Relaxed structures: P3121 GeO2(10-10) on I-42d CuBS2(103)

3 cells of GeO2(10-10) on 2 of CuBS2(103), with [1-210] along [010]; the film is strained by +2.8% and +0.9% in the plane and −1.2% along its normal. The learned potential PET-MAD placed the film on the substrate, for up to three pairs of terminations. DFT then relaxed up to 6 Å on each side of the interface, with the rest of the substrate held and the rest of the film rigid, and the same atoms of each slab alone.

The strained slab of P3121 GeO2(10-10) alone (45 Ge and 90 O atoms), relaxed in r2SCAN+rVV10:
135
Lattice="4.9743 0 0 0 17.4331 0 0 0 33.6" pbc="T T F"
O 4.517 2.352 6.898
O 0.025 5.274 6.896
O 4.515 8.162 6.898
O 0.025 11.085 6.896
O 4.515 13.974 6.898
O 0.027 16.896 6.896
Ge 0.189 0.967 7.775
Ge 4.428 3.879 7.786
Ge 0.188 6.777 7.776
Ge 4.428 9.69 7.786
Ge 0.188 12.588 7.775
Ge 4.429 15.502 7.785
O 1.851 1.409 8.121
O 1.85 7.22 8.121
O 1.85 13.031 8.12
O 2.769 4.124 8.228
O 2.768 9.935 8.228
O 2.769 15.747 8.228
Ge 1.931 2.876 9.112
Ge 1.931 8.687 9.112
Ge 1.932 14.498 9.111
O 4.468 0.594 9.336
O 0.326 3.541 9.291
O 4.467 6.405 9.336
O 0.326 9.352 9.291
O 4.467 12.217 9.335
O 0.326 15.163 9.29
O 2.608 2.404 10.638
O 2.607 8.216 10.638
O 2.607 14.027 10.637
Ge 3.651 0.99 10.806
Ge 3.65 6.802 10.807
Ge 3.65 12.613 10.807
O 2.748 5.344 11.136
O 2.748 11.155 11.136
O 2.748 16.966 11.136
O 4.766 1.466 12.072
O 4.766 7.277 12.072
O 4.766 13.088 12.072
O 0.475 4.258 12.419
O 0.475 10.069 12.419
O 0.475 15.88 12.419
Ge 2.118 4.798 12.67
Ge 2.118 10.61 12.67
Ge 2.118 16.421 12.67
Ge 4.604 2.879 13.098
Ge 4.604 8.69 13.098
Ge 4.604 14.501 13.098
O 2.962 3.421 13.352
O 2.962 9.232 13.352
O 2.962 15.043 13.352
O 2.28 0.402 13.694
O 2.28 6.213 13.694
O 2.28 12.024 13.694
O 0.249 2.337 14.639
O 0.249 8.148 14.639
O 0.249 13.959 14.639
Ge 1.239 0.931 14.993
Ge 1.239 6.743 14.993
Ge 1.239 12.554 14.993
O 0.253 5.334 15.344
O 0.253 11.145 15.344
O 0.253 16.956 15.344
O 2.278 1.466 16.29
O 2.278 7.277 16.29
O 2.278 13.088 16.29
O 2.962 4.258 16.636
O 2.962 10.069 16.636
O 2.962 15.88 16.636
Ge 4.605 4.798 16.887
Ge 4.605 10.61 16.887
Ge 4.605 16.421 16.887
Ge 2.116 2.879 17.316
Ge 2.116 8.69 17.316
Ge 2.116 14.501 17.316
O 0.475 3.421 17.569
O 0.475 9.232 17.569
O 0.475 15.043 17.569
O 4.767 0.402 17.911
O 4.767 6.213 17.911
O 4.767 12.024 17.911
O 2.736 2.337 18.857
O 2.736 8.148 18.857
O 2.736 13.959 18.857
Ge 3.726 0.931 19.21
Ge 3.726 6.743 19.21
Ge 3.726 12.554 19.21
O 2.74 5.334 19.561
O 2.74 11.145 19.561
O 2.74 16.956 19.561
O 4.766 1.466 20.507
O 4.766 7.277 20.507
O 4.766 13.088 20.507
O 0.475 4.258 20.853
O 0.475 10.069 20.853
O 0.475 15.88 20.853
Ge 2.118 4.798 21.104
Ge 2.118 10.61 21.104
Ge 2.118 16.421 21.104
Ge 4.617 2.881 21.51
Ge 4.617 8.693 21.51
Ge 4.617 14.504 21.51
O 2.985 3.416 21.749
O 2.985 9.227 21.749
O 2.985 15.038 21.749
O 2.117 0.271 22.298
O 2.117 6.082 22.298
O 2.117 11.893 22.298
O 0.377 2.383 23.005
O 0.377 8.194 23.005
O 0.377 14.005 23.005
Ge 1.323 0.174 23.852
O 4.665 5.389 23.931
Ge 1.323 5.985 23.852
O 4.665 11.2 23.931
Ge 1.323 11.796 23.852
O 4.665 17.011 23.931
Ge 0.986 2.967 24.566
O 2.112 4.417 24.551
Ge 0.986 8.778 24.566
O 2.112 10.228 24.551
Ge 0.986 14.589 24.566
O 2.112 16.039 24.551
O 1.836 1.475 24.918
O 1.836 7.286 24.918
O 1.836 13.097 24.918
Ge 3.861 4.848 25.496
Ge 3.861 10.659 25.496
Ge 3.861 16.47 25.496
O 4.631 3.265 25.637
O 4.631 9.076 25.637
O 4.631 14.887 25.637
O 3.554 0.066 26.721
O 3.554 5.877 26.721
O 3.554 11.688 26.721
